Relaxed structures from a DFT study of SiF2I adsorbed on Si-terminated ZrSi2(021) (axes c < a < b)

They can include metastable forms and reference structures, such as a clean host or a free molecule. Learned potentials proposed many of the starting structures, and made any amorphous part.

A slab (F2ISi37Zr18), relaxed in rev-vdW-DF2 with the first 30 atoms held:
58
Lattice="9.9472 0 0 -3.7619 9.2084 0 0 0 25" pbc="T T F"
Si 2.498 0.55 6
Si 4.559 3.619 6
Si 6.621 6.689 6
Si 7.399 1.712 6.352
Si -0.487 4.781 6.352
Si 1.575 7.851 6.352
Zr 9.669 0.187 7.045
Zr 1.783 3.256 7.045
Zr 3.845 6.326 7.045
Zr 4.782 1.242 7.301
Zr 6.844 4.311 7.301
Zr -1.041 7.381 7.301
Si -0.833 2.787 7.994
Si 1.229 5.856 7.994
Si 3.291 8.926 7.994
Si 2.007 0.879 8.345
Si 4.068 3.949 8.345
Si 6.13 7.018 8.345
Si 5.917 2.707 9.291
Si -1.969 5.777 9.291
Si 0.093 8.846 9.291
Si 8.756 0.8 9.642
Si 0.871 3.869 9.642
Si 2.932 6.939 9.642
Zr 3.141 2.345 10.335
Zr 5.202 5.414 10.335
Zr -2.683 8.484 10.335
Zr 6.14 0.33 10.591
Zr 8.202 3.4 10.591
Zr 0.316 6.469 10.591
Si 0.515 1.893 11.271
Si 2.568 4.948 11.273
Si 4.628 8.028 11.298
Si -2.458 6.105 11.636
Si 5.402 3.041 11.658
Si -0.409 9.197 11.655
Si 7.237 1.807 12.582
Si -0.646 4.888 12.593
Si 1.426 7.963 12.58
Si 2.263 2.929 12.989
Si 4.3 5.977 13.027
Si -3.546 9.111 13.012
Zr 4.566 1.388 13.649
Zr 6.641 4.428 13.611
Zr -1.226 7.526 13.604
Zr -0.386 2.489 13.869
Zr 1.672 5.553 13.866
Zr 3.719 8.636 13.891
Si 6.077 7.072 14.337
Si 1.847 1.024 14.541
Si 3.866 4.034 14.539
Si 7.033 1.983 14.916
Si -0.868 5.037 14.931
Si 1.182 8.085 14.913
F 4.07 8.361 16.43
Si 5.496 7.533 16.527
F 6.454 8.546 17.316
I 5.123 5.613 18.003

A slab (F2ISi37Zr18), relaxed in rev-vdW-DF2 with the first 30 atoms held:
58
Lattice="9.9472 0 0 -3.7619 9.2084 0 0 0 25" pbc="T T F"
Si 2.498 0.55 6
Si 4.559 3.619 6
Si 6.621 6.689 6
Si 7.399 1.712 6.352
Si -0.487 4.781 6.352
Si 1.575 7.851 6.352
Zr 9.669 0.187 7.045
Zr 1.783 3.256 7.045
Zr 3.845 6.326 7.045
Zr 4.782 1.242 7.301
Zr 6.844 4.311 7.301
Zr -1.041 7.381 7.301
Si -0.833 2.787 7.994
Si 1.229 5.856 7.994
Si 3.291 8.926 7.994
Si 2.007 0.879 8.345
Si 4.068 3.949 8.345
Si 6.13 7.018 8.345
Si 5.917 2.707 9.291
Si -1.969 5.777 9.291
Si 0.093 8.846 9.291
Si 8.756 0.8 9.642
Si 0.871 3.869 9.642
Si 2.932 6.939 9.642
Zr 3.141 2.345 10.335
Zr 5.202 5.414 10.335
Zr -2.683 8.484 10.335
Zr 6.14 0.33 10.591
Zr 8.202 3.4 10.591
Zr 0.316 6.469 10.591
Si 0.503 1.878 11.274
Si 2.568 4.956 11.317
Si 4.637 8.032 11.274
Si 5.426 3.037 11.632
Si -2.467 6.127 11.652
Si -0.42 9.175 11.652
Si 7.238 1.82 12.588
Si -0.63 4.893 12.58
Si 1.417 7.941 12.58
Si 2.229 2.899 13.025
Si 4.344 6.048 13.025
Si -3.552 9.068 13.006
Zr 4.575 1.358 13.593
Zr 6.659 4.46 13.594
Zr -1.255 7.525 13.65
Zr -0.395 2.484 13.866
Zr 1.659 5.567 13.94
Zr 3.737 8.634 13.866
Si 3.999 3.995 14.33
Si 1.809 0.977 14.559
Si 5.965 7.164 14.559
Si 7.008 1.974 14.923
Si -0.895 5.016 14.906
Si 1.204 8.14 14.906
Si 3.923 4.043 16.631
I 1.914 5.397 17.246
F 3.753 2.623 17.357
F 5.175 4.732 17.358

A slab (F2ISi37Zr18), relaxed in rev-vdW-DF2 with the first 30 atoms held:
58
Lattice="9.9472 0 0 -3.7619 9.2084 0 0 0 25" pbc="T T F"
Si 2.498 0.55 6
Si 4.559 3.619 6
Si 6.621 6.689 6
Si 7.399 1.712 6.352
Si -0.487 4.781 6.352
Si 1.575 7.851 6.352
Zr 9.669 0.187 7.045
Zr 1.783 3.256 7.045
Zr 3.845 6.326 7.045
Zr 4.782 1.242 7.301
Zr 6.844 4.311 7.301
Zr -1.041 7.381 7.301
Si -0.833 2.787 7.994
Si 1.229 5.856 7.994
Si 3.291 8.926 7.994
Si 2.007 0.879 8.345
Si 4.068 3.949 8.345
Si 6.13 7.018 8.345
Si 5.917 2.707 9.291
Si -1.969 5.777 9.291
Si 0.093 8.846 9.291
Si 8.756 0.8 9.642
Si 0.871 3.869 9.642
Si 2.932 6.939 9.642
Zr 3.141 2.345 10.335
Zr 5.202 5.414 10.335
Zr -2.683 8.484 10.335
Zr 6.14 0.33 10.591
Zr 8.202 3.4 10.591
Zr 0.316 6.469 10.591
Si 0.507 1.887 11.317
Si 2.576 4.963 11.274
Si 4.627 8.017 11.274
Si -0.397 9.175 11.632
Si 5.419 3.057 11.652
Si -2.481 6.106 11.652
Si 7.256 1.823 12.58
Si -0.644 4.871 12.58
Si 1.414 7.958 12.589
Si 2.282 2.977 13.027
Si 4.334 5.998 13.007
Si -3.593 9.039 13.026
Zr 4.597 1.389 13.594
Zr 6.631 4.455 13.649
Zr -1.248 7.497 13.594
Zr -0.403 2.497 13.94
Zr 1.676 5.564 13.866
Zr 3.73 8.622 13.865
Si 1.938 0.925 14.334
Si 3.905 4.093 14.558
Si 5.935 7.116 14.558
Si 6.99 1.945 14.906
Si -0.857 5.07 14.906
Si 1.186 8.112 14.924
Si 1.866 0.982 16.635
I -0.154 2.325 17.245
F 3.111 1.685 17.36
F -2.059 8.773 17.368

A slab (F2ISi37Zr18), relaxed in rev-vdW-DF2 with the first 30 atoms held:
58
Lattice="9.9472 0 0 -3.7619 9.2084 0 0 0 25" pbc="T T F"
Si 2.498 0.55 6
Si 4.559 3.619 6
Si 6.621 6.689 6
Si 7.399 1.712 6.352
Si -0.487 4.781 6.352
Si 1.575 7.851 6.352
Zr 9.669 0.187 7.045
Zr 1.783 3.256 7.045
Zr 3.845 6.326 7.045
Zr 4.782 1.242 7.301
Zr 6.844 4.311 7.301
Zr -1.041 7.381 7.301
Si -0.833 2.787 7.994
Si 1.229 5.856 7.994
Si 3.291 8.926 7.994
Si 2.007 0.879 8.345
Si 4.068 3.949 8.345
Si 6.13 7.018 8.345
Si 5.917 2.707 9.291
Si -1.969 5.777 9.291
Si 0.093 8.846 9.291
Si 8.756 0.8 9.642
Si 0.871 3.869 9.642
Si 2.932 6.939 9.642
Zr 3.141 2.345 10.335
Zr 5.202 5.414 10.335
Zr -2.683 8.484 10.335
Zr 6.14 0.33 10.591
Zr 8.202 3.4 10.591
Zr 0.316 6.469 10.591
Si 0.504 1.888 11.298
Si 2.576 4.96 11.273
Si 4.628 8.016 11.272
Si -0.396 9.176 11.636
Si 5.413 3.058 11.658
Si -2.484 6.109 11.656
Si 7.249 1.825 12.582
Si -0.647 4.877 12.58
Si 1.416 7.958 12.593
Si 2.278 2.968 13.027
Si 4.329 6.006 12.989
Si -3.59 9.046 13.013
Zr 4.597 1.387 13.611
Zr 6.627 4.457 13.649
Zr -1.246 7.497 13.605
Zr -0.403 2.5 13.891
Zr 1.677 5.56 13.866
Zr 3.735 8.625 13.869
Si 1.937 0.909 14.336
Si 3.913 4.104 14.539
Si 5.936 7.111 14.541
Si 7.009 1.949 14.915
Si -0.853 5.057 14.913
Si 1.194 8.107 14.931
F -0.013 2.28 16.431
Si 1.293 1.275 16.527
F 0.72 0.005 17.317
I 2.93 2.348 18.001

A slab (F2ISi37Zr18), relaxed in rev-vdW-DF2 with the first 30 atoms held:
58
Lattice="9.9472 0 0 -3.7619 9.2084 0 0 0 25" pbc="T T F"
Si 2.498 0.55 6
Si 4.559 3.619 6
Si 6.621 6.689 6
Si 7.399 1.712 6.352
Si -0.487 4.781 6.352
Si 1.575 7.851 6.352
Zr 9.669 0.187 7.045
Zr 1.783 3.256 7.045
Zr 3.845 6.326 7.045
Zr 4.782 1.242 7.301
Zr 6.844 4.311 7.301
Zr -1.041 7.381 7.301
Si -0.833 2.787 7.994
Si 1.229 5.856 7.994
Si 3.291 8.926 7.994
Si 2.007 0.879 8.345
Si 4.068 3.949 8.345
Si 6.13 7.018 8.345
Si 5.917 2.707 9.291
Si -1.969 5.777 9.291
Si 0.093 8.846 9.291
Si 8.756 0.8 9.642
Si 0.871 3.869 9.642
Si 2.932 6.939 9.642
Zr 3.141 2.345 10.335
Zr 5.202 5.414 10.335
Zr -2.683 8.484 10.335
Zr 6.14 0.33 10.591
Zr 8.202 3.4 10.591
Zr 0.316 6.469 10.591
Si 0.5 1.88 11.263
Si 2.569 4.968 11.256
Si 4.637 8.038 11.27
Si -0.389 9.152 11.642
Si 5.44 3.038 11.653
Si -2.46 6.12 11.655
Si 7.258 1.81 12.578
Si -0.622 4.883 12.566
Si 1.431 7.926 12.59
Si 2.209 2.923 12.942
Si 4.372 6.085 13.004
Si -3.604 9.027 13.02
Zr 4.614 1.336 13.609
Zr 6.682 4.468 13.633
Zr -1.247 7.494 13.658
Zr -0.403 2.494 13.805
Zr 1.692 5.526 13.827
Zr 3.736 8.628 13.869
Si 4.054 3.965 14.158
Si 1.954 0.966 14.379
Si 5.972 7.138 14.586
Si 7.047 1.954 14.923
Si -0.838 5.008 14.902
Si 1.21 8.073 14.935
Si 1.795 1.986 16.446
I 2.743 4.495 16.605
F 0.318 2.247 17.043
F 2.602 1.345 17.674
